Relaxed surfaces of HfNb6Mo2 (C2/m)

Miller indices refer to the conventional cell with roughly a = 10.5 Å, b = 3.3 Å, c = 10.0 Å, beta = 110.2°. A slab's termination, or an adsorbate's site, needn't be the most stable one. Unless it was free, the lattice is the bulk crystal's, which may come from another functional.

A (310) slab with Hf14Mo4 beyond the crystal's formula (17 Hf, 10 Mo and 18 Nb atoms), relaxed in r2SCAN:
45
Lattice="7.1883 0 0 2.563 9.6359 0 0 0 24.392" pbc="T T F"
Hf 4.67 9.154 7.287
Hf 5.651 3.925 7.443
Hf 1.357 4.82 7.494
Hf 3.922 6.285 7.49
Hf 4.97 0.719 7.58
Hf 0.611 1.933 7.598
Hf 6.802 7.216 7.616
Mo 3.212 2.902 7.669
Mo 9.366 8.292 7.672
Nb 7.201 0.114 9.802
Nb 3.544 4.439 9.804
Nb 8.946 6.679 9.843
Hf 2.754 1.249 9.856
Nb 5.539 2.382 9.927
Mo 8.075 3.46 9.886
Nb 6.261 5.486 9.881
Nb 4.533 7.732 9.913
Mo 7.16 8.711 9.916
Nb 4.916 0.623 12.125
Nb 8.479 4.965 12.14
Hf 0.508 1.777 12.196
Mo 5.839 3.99 12.17
Nb 4.033 6.006 12.204
Nb 6.734 7.183 12.188
Mo 4.928 9.2 12.222
Nb 3.288 2.931 12.267
Nb 2.288 8.225 12.252
Mo 0.128 0.094 14.506
Nb 2.665 1.172 14.465
Hf 5.449 2.305 14.536
Mo 3.606 4.479 14.476
Nb 6.234 5.457 14.479
Nb 1.821 6.511 14.549
Nb 4.506 7.704 14.511
Nb 1.002 3.44 14.59
Nb 7.223 8.751 14.588
Mo 4.991 0.652 16.723
Mo 1.4 4.898 16.72
Hf 7.592 1.621 16.794
Hf 3.234 2.835 16.812
Hf 3.964 5.973 16.776
Hf 6.845 6.905 16.902
Hf 9.41 8.37 16.898
Hf 5.116 9.264 16.949
Hf 6.096 4.036 17.105

A (310) slab with Hf7Mo2 beyond the crystal's formula (11 Hf, 10 Mo and 24 Nb atoms), relaxed in r2SCAN:
45
Lattice="7.1883 0 0 2.563 9.6359 0 0 0 24.392" pbc="T T F"
Hf 3.997 6.17 7.513
Hf 4.981 0.673 7.555
Hf 0.659 1.882 7.563
Nb 5.652 3.837 7.604
Hf 8.423 4.906 7.554
Nb 4.808 9.096 7.579
Mo 3.306 2.973 7.665
Nb 6.754 7.301 7.677
Mo 2.235 8.226 7.703
Nb 7.195 0.105 9.803
Nb 3.523 4.428 9.829
Nb 6.259 5.486 9.843
Hf 2.76 1.248 9.859
Nb 5.518 2.365 9.912
Mo 8.091 3.445 9.871
Nb 1.775 6.673 9.857
Mo 7.143 8.689 9.889
Nb 4.505 7.714 9.956
Nb 4.921 0.626 12.107
Nb 8.49 4.952 12.123
Hf 0.508 1.777 12.196
Mo 5.845 3.984 12.163
Nb 4.04 6.005 12.198
Nb 6.727 7.185 12.194
Mo 4.922 9.205 12.229
Nb 3.282 2.928 12.285
Nb 2.276 8.238 12.269
Nb 6.262 5.476 14.436
Mo 0.113 0.109 14.521
Nb 2.685 1.189 14.48
Hf 5.444 2.306 14.533
Mo 3.624 4.501 14.503
Nb 1.803 6.517 14.535
Nb 4.508 7.704 14.549
Nb 1.008 3.449 14.589
Nb 7.243 8.762 14.563
Mo 4.898 0.581 16.727
Mo 1.343 4.964 16.689
Nb 4.012 5.889 16.715
Hf 7.545 1.672 16.829
Hf 3.223 2.881 16.837
Nb 5.959 4.094 16.813
Hf 2.344 8.284 16.838
Nb 5.115 9.353 16.788
Hf 6.77 7.02 16.879

A (310) slab with Hf2Nb16 beyond the crystal's formula (5 Hf, 6 Mo and 34 Nb atoms), relaxed in r2SCAN:
45
Lattice="7.1883 0 0 2.563 9.6359 0 0 0 24.392" pbc="T T F"
Hf 4.985 0.659 7.554
Nb 3.129 3.006 7.585
Nb 5.769 3.941 7.628
Nb 2.33 8.089 7.597
Nb 4.82 9.132 7.554
Nb 0.564 1.868 7.71
Nb 8.47 4.962 7.663
Nb 4.04 6.049 7.653
Nb 6.747 7.187 7.673
Nb 7.185 0.124 9.781
Mo 7.171 8.676 9.849
Hf 2.748 1.216 9.863
Nb 5.474 2.383 9.899
Mo 8.088 3.435 9.855
Nb 3.532 4.437 9.895
Nb 6.264 5.481 9.903
Nb 1.777 6.629 9.898
Nb 4.508 7.7 9.921
Nb 4.909 0.633 12.098
Hf 0.508 1.777 12.196
Mo 5.855 3.979 12.188
Nb 8.472 4.927 12.177
Nb 4.038 5.996 12.215
Nb 6.729 7.193 12.177
Nb 2.295 8.263 12.214
Mo 4.912 9.211 12.204
Nb 3.295 2.92 12.294
Mo 0.115 0.118 14.537
Nb 2.73 1.171 14.493
Hf 5.456 2.338 14.529
Mo 3.596 4.514 14.543
Nb 6.259 5.489 14.471
Nb 1.802 6.561 14.494
Nb 4.503 7.709 14.489
Nb 7.235 8.752 14.497
Nb 1.019 3.43 14.611
Nb 0.452 1.686 16.682
Nb 4.02 6.002 16.718
Nb 6.726 7.141 16.739
Nb 2.297 8.228 16.729
Nb 5.075 0.548 16.807
Hf 3.218 2.895 16.838
Nb 5.946 4.058 16.838
Nb 8.436 5.1 16.795
Nb 4.997 9.249 16.764

A (310) slab with Hf9Nb18 beyond the crystal's formula (16 Hf, 14 Mo and 60 Nb atoms), relaxed in r2SCAN:
90
Lattice="9.9709 0 0 -3.6955 13.8936 0 0 0 24.392" pbc="T T F"
Hf 1.772 4.664 7.411
Hf 6.486 6.807 7.402
Hf 0.026 11.633 7.411
Hf -0.061 2.177 7.549
Nb 8.216 4.538 7.54
Nb 3.445 2.275 7.621
Nb 1.607 9.24 7.6
Hf -1.814 9.27 7.573
Nb 6.34 11.654 7.583
Nb 5.17 0.109 7.668
Nb 6.806 2.26 7.676
Nb 4.879 4.517 7.656
Nb -0.026 6.905 7.71
Nb 3.317 7.087 7.687
Nb 4.927 9.316 7.672
Nb 3.175 11.609 7.701
Mo 4.708 13.736 7.728
Nb -1.82 13.858 7.724
Nb 0.104 0.014 9.824
Mo 1.673 6.937 9.826
Nb -1.753 7.009 9.761
Mo 6.525 9.194 9.848
Mo -0.14 13.875 9.842
Nb 1.832 2.262 9.887
Nb 5.029 2.298 9.918
Mo 8.343 2.254 9.88
Hf -0.014 4.593 9.855
Nb 6.697 4.602 9.855
Nb 3.3 4.668 9.882
Nb 4.974 6.956 9.899
Nb 0.019 9.207 9.885
Nb 3.193 9.248 9.933
Hf -1.816 11.538 9.861
Nb 1.516 11.616 9.911
Nb 3.167 13.884 9.921
Nb 4.903 11.507 9.962
Nb 0.021 2.387 12.114
Nb -1.811 9.304 12.123
Nb 5.077 0.018 12.166
Mo 3.481 2.321 12.171
Nb 6.815 2.313 12.152
Nb 4.976 4.604 12.188
Mo 8.302 4.591 12.197
Hf 0 6.913 12.196
Nb 6.744 6.855 12.194
Nb 3.227 6.971 12.198
Mo 1.669 9.235 12.195
Nb 4.995 9.222 12.204
Nb 3.156 11.513 12.24
Mo 6.49 11.505 12.221
Nb 4.894 13.808 12.226
Hf -1.848 13.86 12.196
Nb 1.811 4.522 12.269
Nb -0.021 11.439 12.278
Nb 5.068 2.319 14.43
Nb 8.455 2.21 14.481
Hf 1.816 2.288 14.531
Nb -0.019 4.619 14.507
Mo 3.446 4.632 14.544
Nb 6.778 4.578 14.459
Nb 4.997 6.87 14.493
Hf 0.014 9.233 14.537
Nb 3.274 9.223 14.537
Nb 6.671 9.158 14.51
Nb 4.942 11.528 14.474
Nb -1.832 11.564 14.505
Mo 1.628 11.572 14.512
Mo -3.556 13.844 14.55
Nb 3.108 13.835 14.471
Nb 1.753 6.817 14.631
Mo -1.673 6.889 14.566
Nb -0.104 13.812 14.568
Mo 5.263 0.09 16.664
Nb 6.796 2.217 16.691
Nb 5.044 4.509 16.72
Nb 6.654 6.738 16.705
Nb 0.026 6.921 16.682
Nb 5.092 9.309 16.736
Nb 3.165 11.565 16.716
Nb 4.801 13.717 16.724
Nb -1.876 13.861 16.668
Nb 3.631 2.171 16.809
Hf 1.814 4.556 16.819
Nb 8.364 4.585 16.792
Hf 0.061 11.649 16.843
Nb 6.526 11.551 16.771
Nb 1.755 9.288 16.852
Hf -0.026 2.193 16.981
Hf 3.485 7.019 16.99
Hf -1.772 9.162 16.981

A (310) slab with Hf3Nb24 beyond the crystal's formula (10 Hf, 14 Mo and 66 Nb atoms), relaxed in r2SCAN:
90
Lattice="9.9709 0 0 -3.6955 13.8936 0 0 0 24.392" pbc="T T F"
Hf 0.028 2.246 7.557
Nb 3.44 2.37 7.63
Nb 5.027 4.598 7.649
Nb 8.2 4.633 7.55
Nb 1.852 4.687 7.583
Nb 6.549 6.781 7.594
Hf -1.798 9.254 7.554
Nb 1.58 9.324 7.623
Nb 0.023 11.626 7.587
Nb 6.336 11.644 7.565
Nb 5.128 0.03 7.659
Nb 6.848 2.259 7.674
Nb 0.095 6.883 7.706
Nb 3.262 6.991 7.657
Nb 4.969 9.24 7.675
Nb 3.214 11.605 7.673
Mo 4.723 13.743 7.708
Nb -1.735 13.818 7.716
Nb 0.112 0.02 9.793
Nb -1.737 6.983 9.775
Mo 1.695 6.957 9.849
Mo 6.528 9.198 9.849
Mo 3.556 0.003 9.856
Nb 1.853 2.265 9.892
Nb 5.056 2.302 9.897
Mo 8.371 2.259 9.861
Hf 0.025 4.603 9.858
Nb 6.743 4.577 9.914
Nb 3.338 4.673 9.885
Nb 5.008 6.939 9.89
Nb 0.008 9.213 9.894
Nb 3.204 9.251 9.898
Hf -1.814 11.547 9.866
Nb 4.907 11.508 9.946
Nb 1.504 11.62 9.897
Nb 3.179 13.883 9.895
Nb 0.03 2.371 12.098
Nb -1.819 9.308 12.104
Nb 5.087 0.022 12.166
Mo 3.498 2.315 12.18
Nb 6.831 2.298 12.165
Nb 4.981 4.595 12.207
Mo 8.311 4.575 12.205
Hf 0 6.913 12.196
Nb 6.728 6.854 12.219
Nb 3.243 6.971 12.173
Nb 4.989 9.231 12.184
Mo 1.66 9.251 12.187
Nb 3.14 11.528 12.227
Mo 6.473 11.511 12.211
Nb 4.884 13.804 12.226
Hf -1.848 13.86 12.196
Nb 1.819 4.518 12.288
Nb -0.03 11.455 12.294
Nb 5.064 2.318 14.446
Nb 8.467 2.206 14.495
Hf 1.814 2.279 14.526
Nb -0.008 4.613 14.498
Mo 3.443 4.627 14.543
Nb 6.767 4.574 14.494
Mo -1.695 6.868 14.542
Nb 4.963 6.887 14.502
Hf -0.025 9.222 14.534
Nb 3.228 9.249 14.478
Nb 6.633 9.153 14.507
Nb 4.915 11.524 14.495
Nb -1.853 11.561 14.5
Mo 1.6 11.566 14.531
Mo -3.556 13.822 14.536
Nb 3.096 13.837 14.497
Nb 1.737 6.843 14.617
Nb -0.112 13.806 14.599
Nb 1.735 0.007 16.676
Mo 5.248 0.083 16.684
Nb 6.757 2.221 16.719
Nb 5.002 4.586 16.717
Nb 6.709 6.835 16.735
Nb -0.095 6.943 16.686
Nb 4.944 9.228 16.743
Nb 3.123 11.567 16.718
Nb 4.843 13.796 16.733
Nb -0.023 2.2 16.805
Nb 3.635 2.182 16.827
Nb 8.391 4.502 16.769
Hf 1.798 4.572 16.838
Nb 3.422 7.044 16.798
Nb -1.852 9.139 16.809
Nb 1.771 9.192 16.841
Nb 6.531 11.456 16.762
Hf -0.028 11.58 16.835

A (310) slab with Hf3Nb6 beyond the crystal's formula (7 Hf, 8 Mo and 30 Nb atoms), relaxed in r2SCAN:
45
Lattice="7.1883 0 0 2.563 9.6359 0 0 0 24.392" pbc="T T F"
Hf 3.173 2.937 7.425
Hf 5.046 0.484 7.552
Nb 5.888 3.942 7.6
Nb 8.387 4.993 7.644
Nb 4.752 9.086 7.567
Nb 0.525 1.796 7.711
Nb 3.944 6.038 7.695
Nb 6.705 7.16 7.683
Mo 2.293 8.056 7.717
Nb 7.194 0.092 9.809
Mo 0.928 3.412 9.823
Hf 2.757 1.181 9.857
Nb 5.48 2.363 9.856
Nb 3.526 4.421 9.884
Nb 6.253 5.455 9.907
Nb 8.946 6.62 9.902
Nb 4.495 7.676 9.944
Mo 7.151 8.651 9.884
Nb 4.901 0.645 12.127
Hf 0.508 1.777 12.196
Mo 5.861 3.97 12.166
Nb 8.473 4.901 12.156
Nb 4.034 6.001 12.222
Nb 6.733 7.189 12.17
Nb 2.294 8.289 12.236
Mo 4.906 9.219 12.226
Nb 3.303 2.909 12.265
Nb 6.272 5.514 14.448
Nb 2.724 1.191 14.536
Hf 5.447 2.373 14.535
Mo 3.616 4.539 14.508
Nb 1.821 6.57 14.49
Nb 4.514 7.735 14.485
Nb 7.241 8.769 14.508
Mo 0.087 0.142 14.569
Nb 1.01 3.461 14.583
Nb 0.49 1.758 16.681
Mo 8.473 5.134 16.675
Nb 4.062 6.029 16.709
Nb 6.823 7.152 16.697
Nb 2.379 8.197 16.748
Hf 3.158 3.069 16.84
Nb 6.015 4.104 16.825
Nb 4.879 9.247 16.792
Hf 5.031 0.617 16.967

A (310) slab with HfNb8 beyond the crystal's formula (5 Hf, 8 Mo and 32 Nb atoms), relaxed in r2SCAN:
45
Lattice="7.1883 0 0 2.563 9.6359 0 0 0 24.392" pbc="T T F"
Hf 5.012 0.589 7.556
Nb 3.153 3 7.584
Nb 5.787 3.916 7.624
Nb 4.75 9.104 7.563
Nb 0.575 1.867 7.711
Nb 8.468 4.952 7.651
Nb 3.984 6.082 7.671
Nb 6.744 7.189 7.675
Mo 2.297 8.082 7.707
Nb 7.193 0.105 9.789
Hf 2.75 1.207 9.862
Nb 5.477 2.367 9.888
Mo 0.912 3.429 9.851
Nb 3.533 4.431 9.887
Nb 6.26 5.472 9.891
Nb 1.771 6.635 9.888
Nb 4.508 7.693 9.939
Mo 7.151 8.669 9.862
Nb 4.91 0.639 12.104
Hf 0.508 1.777 12.196
Mo 5.859 3.978 12.178
Nb 8.476 4.921 12.161
Nb 4.034 5.997 12.218
Nb 6.733 7.193 12.174
Nb 2.291 8.269 12.231
Mo 4.907 9.212 12.214
Nb 3.294 2.915 12.288
Mo 0.104 0.125 14.541
Nb 2.727 1.187 14.504
Hf 5.454 2.347 14.53
Mo 3.616 4.521 14.53
Nb 6.259 5.497 14.453
Nb 1.807 6.554 14.504
Nb 4.507 7.718 14.501
Nb 7.234 8.759 14.505
Nb 1.011 3.449 14.603
Nb 7.629 1.687 16.681
Mo 8.47 5.108 16.685
Nb 4.023 6.001 16.717
Nb 6.783 7.108 16.721
Nb 2.299 8.238 16.741
Nb 5.051 0.554 16.808
Hf 3.192 2.965 16.836
Nb 6.017 4.086 16.829
Nb 4.979 9.274 16.768

A (310) slab with HfNb8 beyond the crystal's formula (10 Hf, 18 Mo and 62 Nb atoms), relaxed in r2SCAN:
90
Lattice="9.9709 0 0 -3.6955 13.8936 0 0 0 24.392" pbc="T T F"
Hf 0.022 2.24 7.555
Nb 3.436 2.346 7.618
Nb 1.882 4.665 7.579
Nb 8.169 4.693 7.557
Hf -1.804 9.255 7.562
Nb 1.501 9.369 7.635
Nb 6.32 11.643 7.565
Nb 6.84 2.283 7.666
Nb 5.057 4.659 7.666
Mo 6.553 6.816 7.708
Nb 0.1 6.881 7.711
Nb 3.256 6.992 7.656
Nb 4.981 9.237 7.675
Mo -0.019 11.602 7.697
Nb 3.207 11.604 7.662
Mo 4.693 13.744 7.703
Nb -1.709 13.761 7.707
Nb 1.392 13.872 7.669
Nb 0.102 0.017 9.784
Hf 0.033 4.601 9.847
Nb -1.749 6.971 9.786
Mo 1.7 6.955 9.842
Mo 3.543 0 9.863
Nb 1.852 2.257 9.876
Nb 5.058 2.299 9.881
Mo 8.37 2.264 9.852
Nb 6.752 4.572 9.933
Nb 3.348 4.67 9.878
Nb 5.019 6.948 9.88
Nb -0.015 9.198 9.916
Mo 6.514 9.218 9.866
Nb 3.193 9.259 9.886
Hf -1.822 11.541 9.879
Nb 4.889 11.515 9.947
Nb 1.477 11.611 9.886
Nb 3.17 13.881 9.886
Nb 0.037 2.363 12.083
Nb -1.825 9.309 12.119
Nb 5.096 0.018 12.161
Mo 3.509 2.306 12.171
Nb 6.839 2.292 12.163
Nb 4.989 4.589 12.211
Mo 8.317 4.573 12.205
Hf 0 6.913 12.196
Nb 6.725 6.857 12.232
Nb 3.245 6.968 12.16
Nb 4.982 9.236 12.181
Mo 1.654 9.252 12.187
Nb 3.132 11.534 12.228
Mo 6.462 11.519 12.221
Nb 4.875 13.808 12.231
Hf -1.848 13.86 12.196
Nb 1.825 4.516 12.273
Nb -0.037 11.463 12.309
Nb 5.081 2.311 14.445
Nb 8.494 2.215 14.506
Hf 1.822 2.285 14.513
Nb 0.015 4.628 14.476
Mo 3.457 4.608 14.526
Nb 6.778 4.567 14.506
Nb 4.952 6.878 14.512
Hf -0.033 9.225 14.545
Nb 6.623 9.156 14.514
Nb 3.219 9.254 14.459
Nb 4.913 11.527 14.511
Nb -1.852 11.569 14.516
Mo 1.601 11.562 14.54
Mo -3.543 13.826 14.529
Nb 3.105 13.838 14.506
Mo -1.7 6.871 14.55
Nb 1.749 6.855 14.606
Nb -0.102 13.809 14.608
Nb 1.709 0.065 16.685
Mo 5.278 0.082 16.689
Mo 0.019 2.224 16.695
Nb 6.764 2.221 16.73
Nb 4.99 4.589 16.717
Nb 6.715 6.834 16.736
Nb -0.1 6.944 16.681
Mo 3.418 7.01 16.684
Nb 4.914 9.167 16.726
Nb 3.131 11.543 16.726
Nb 4.883 13.848 16.723
Nb 3.651 2.183 16.827
Nb 8.47 4.457 16.757
Hf 1.804 4.571 16.83
Nb 1.802 9.133 16.835
Nb -1.882 9.16 16.813
Nb 6.535 11.479 16.774
Hf -0.022 11.586 16.837

A (310) slab with Hf3Nb6 beyond the crystal's formula (12 Hf, 18 Mo and 60 Nb atoms), relaxed in r2SCAN:
90
Lattice="9.9709 0 0 -3.6955 13.8936 0 0 0 24.392" pbc="T T F"
Hf 1.877 4.635 7.415
Hf -0.047 2.172 7.542
Nb 3.512 2.23 7.589
Nb 8.151 4.697 7.553
Hf -1.817 9.266 7.57
Nb 1.48 9.387 7.64
Nb 6.314 11.641 7.574
Nb 6.826 2.287 7.669
Nb 5.025 4.672 7.676
Mo 6.55 6.834 7.715
Nb 0.046 6.935 7.716
Nb 3.281 7.11 7.658
Nb 4.968 9.251 7.68
Mo -0.042 11.593 7.707
Nb 3.195 11.614 7.67
Nb -1.71 13.74 7.704
Mo 4.679 13.728 7.707
Nb 1.403 13.853 7.66
Nb 0.101 0.007 9.789
Nb 1.861 2.257 9.822
Hf 0.023 4.599 9.816
Nb -1.755 6.978 9.798
Mo 1.699 6.954 9.808
Nb 5.061 2.286 9.884
Mo 8.367 2.256 9.851
Nb 6.744 4.578 9.923
Nb 3.36 4.673 9.862
Nb 5.013 6.962 9.884
Nb -0.025 9.199 9.936
Mo 6.507 9.221 9.887
Nb 3.176 9.272 9.903
Hf -1.834 11.534 9.902
Nb 1.464 11.611 9.905
Mo -0.158 13.878 9.872
Nb 3.164 13.876 9.899
Nb 4.878 11.518 9.962
Nb 0.052 2.37 12.06
Nb 5.084 0.015 12.161
Mo 3.512 2.308 12.151
Nb 6.845 2.293 12.152
Nb 1.836 4.515 12.229
Nb 4.999 4.59 12.201
Mo 8.328 4.579 12.194
Hf 0 6.913 12.196
Nb 6.734 6.857 12.237
Nb 3.237 6.968 12.155
Mo 1.643 9.247 12.198
Nb 4.972 9.235 12.191
Nb -1.836 9.311 12.163
Nb 3.126 11.532 12.24
Mo 6.459 11.518 12.241
Nb 4.887 13.81 12.231
Hf -1.848 13.86 12.196
Nb -0.052 11.456 12.332
Nb 5.093 2.308 14.43
Nb 8.507 2.214 14.487
Hf 1.834 2.292 14.49
Nb 0.025 4.627 14.456
Mo 3.464 4.605 14.505
Nb 6.795 4.554 14.489
Nb 4.958 6.864 14.508
Nb 3.227 9.248 14.469
Nb 6.611 9.153 14.53
Nb 4.91 11.54 14.508
Mo 1.604 11.57 14.541
Mo -3.537 13.842 14.52
Nb 3.111 13.844 14.493
Nb 1.755 6.848 14.594
Mo -1.699 6.871 14.583
Hf -0.023 9.227 14.576
Nb -1.861 11.568 14.57
Nb -0.101 13.818 14.603
Nb 1.71 0.086 16.688
Mo 5.292 0.098 16.685
Mo 0.042 2.233 16.685
Nb 6.776 2.212 16.722
Nb 5.003 4.575 16.712
Nb 6.69 6.716 16.734
Nb -0.046 6.891 16.676
Mo 3.421 6.992 16.677
Nb 4.946 9.154 16.716
Nb 3.145 11.539 16.723
Nb 4.873 13.867 16.732
Nb 3.657 2.185 16.818
Nb 8.491 4.439 16.752
Hf 1.817 4.56 16.822
Nb 1.82 9.129 16.839
Nb 6.459 11.596 16.803
Hf 0.047 11.654 16.85
Hf -1.877 9.191 16.977

A (310) slab (5 Hf, 10 Mo and 30 Nb atoms), relaxed in r2SCAN:
45
Lattice="7.1883 0 0 2.563 9.6359 0 0 0 24.392" pbc="T T F"
Hf 4.985 0.646 7.56
Nb 5.725 3.871 7.631
Nb 4.753 9.105 7.561
Nb 0.625 1.885 7.705
Mo 3.163 2.978 7.691
Nb 1.324 4.903 7.673
Nb 3.99 6.088 7.658
Nb 6.726 7.197 7.668
Mo 2.292 8.075 7.705
Nb 7.195 0.102 9.782
Hf 2.754 1.214 9.866
Nb 5.489 2.355 9.904
Mo 8.093 3.427 9.855
Nb 3.538 4.417 9.877
Nb 6.256 5.474 9.877
Nb 1.771 6.633 9.879
Nb 4.504 7.694 9.941
Mo 7.144 8.669 9.854
Nb 4.915 0.633 12.097
Hf 0.508 1.777 12.196
Mo 5.862 3.982 12.181
Nb 8.482 4.936 12.161
Nb 4.037 5.996 12.222
Nb 6.729 7.194 12.17
Nb 2.285 8.254 12.231
Mo 4.905 9.208 12.211
Nb 3.289 2.921 12.295
Mo 0.111 0.127 14.537
Nb 2.715 1.199 14.488
Hf 5.45 2.34 14.526
Mo 3.623 4.521 14.538
Nb 6.263 5.496 14.451
Nb 1.808 6.557 14.513
Nb 4.511 7.716 14.515
Nb 7.229 8.773 14.515
Nb 1.009 3.452 14.61
Mo 5.041 0.576 16.701
Nb 7.579 1.669 16.687
Mo 8.475 5.115 16.687
Nb 4.041 5.993 16.724
Nb 6.777 7.102 16.734
Nb 2.255 8.286 16.719
Hf 3.218 2.908 16.832
Nb 6.014 4.084 16.831
Nb 5.042 9.319 16.761

A (310) slab with Mo4Nb14 beyond the crystal's formula (8 Hf, 20 Mo and 62 Nb atoms), relaxed in r2SCAN:
90
Lattice="9.9709 0 0 -3.6955 13.8936 0 0 0 24.392" pbc="T T F"
Hf 0.051 2.285 7.556
Nb 3.372 2.413 7.622
Nb 8.174 4.7 7.558
Nb 1.497 9.348 7.637
Nb 6.386 11.559 7.578
Nb 6.831 2.307 7.659
Mo 1.826 4.66 7.683
Nb 5.064 4.683 7.658
Nb 0.072 6.882 7.701
Nb 3.21 6.925 7.669
Mo 6.596 6.876 7.717
Nb 4.973 9.245 7.679
Nb -1.802 9.263 7.716
Mo -0.073 11.536 7.7
Nb 3.213 11.605 7.659
Nb -1.715 13.747 7.709
Mo 4.704 13.739 7.706
Nb 1.374 13.867 7.674
Nb 0.097 0.01 9.772
Mo 8.361 2.271 9.844
Nb -1.75 6.951 9.816
Mo -0.147 13.89 9.848
Nb 1.842 2.242 9.884
Nb 5.05 2.309 9.864
Hf 0.033 4.594 9.852
Nb 6.738 4.579 9.931
Nb 3.327 4.666 9.859
Nb 5.011 6.946 9.877
Mo 1.687 6.957 9.85
Nb -0.03 9.197 9.922
Mo 6.535 9.224 9.869
Nb 3.197 9.254 9.883
Nb 4.898 11.511 9.942
Hf -1.812 11.552 9.908
Nb 1.48 11.6 9.873
Nb 3.169 13.884 9.866
Nb 0.019 2.353 12.082
Nb -1.825 9.308 12.127
Nb 5.108 0.021 12.159
Mo 3.508 2.302 12.162
Nb 6.833 2.289 12.165
Nb 4.985 4.583 12.209
Mo 8.309 4.569 12.207
Hf 0 6.913 12.196
Nb 6.717 6.862 12.235
Nb 3.254 6.964 12.157
Nb 4.986 9.243 12.183
Mo 1.662 9.257 12.185
Nb 3.138 11.537 12.227
Mo 6.463 11.524 12.23
Nb 4.863 13.805 12.233
Hf -1.848 13.86 12.196
Nb 1.825 4.518 12.265
Nb -0.019 11.473 12.31
Nb 5.072 2.315 14.45
Nb 8.491 2.226 14.519
Hf 1.812 2.274 14.484
Nb 0.03 4.629 14.47
Mo 3.436 4.602 14.523
Nb 6.774 4.572 14.509
Mo -1.687 6.868 14.542
Nb 4.959 6.88 14.514
Hf -0.033 9.232 14.54
Nb 3.233 9.247 14.461
Nb 6.644 9.16 14.533
Nb 4.921 11.517 14.528
Nb -1.842 11.584 14.508
Mo 1.61 11.555 14.548
Mo -3.548 13.83 14.544
Nb 3.106 13.835 14.526
Nb 1.75 6.875 14.576
Nb -0.097 13.815 14.62
Nb 1.715 0.079 16.683
Mo 5.267 0.087 16.686
Nb 6.758 2.221 16.733
Mo 0.073 2.29 16.692
Nb 1.802 4.563 16.676
Nb 4.997 4.581 16.713
Nb -0.072 6.944 16.691
Mo 3.375 6.95 16.675
Nb 6.761 6.901 16.723
Nb 4.907 9.143 16.734
Mo -1.826 9.166 16.709
Nb 3.14 11.519 16.733
Nb 4.902 13.852 16.718
Nb 3.585 2.267 16.814
Nb 8.474 4.478 16.755
Nb 1.797 9.125 16.834
Nb 6.598 11.413 16.77
Hf -0.051 11.541 16.836
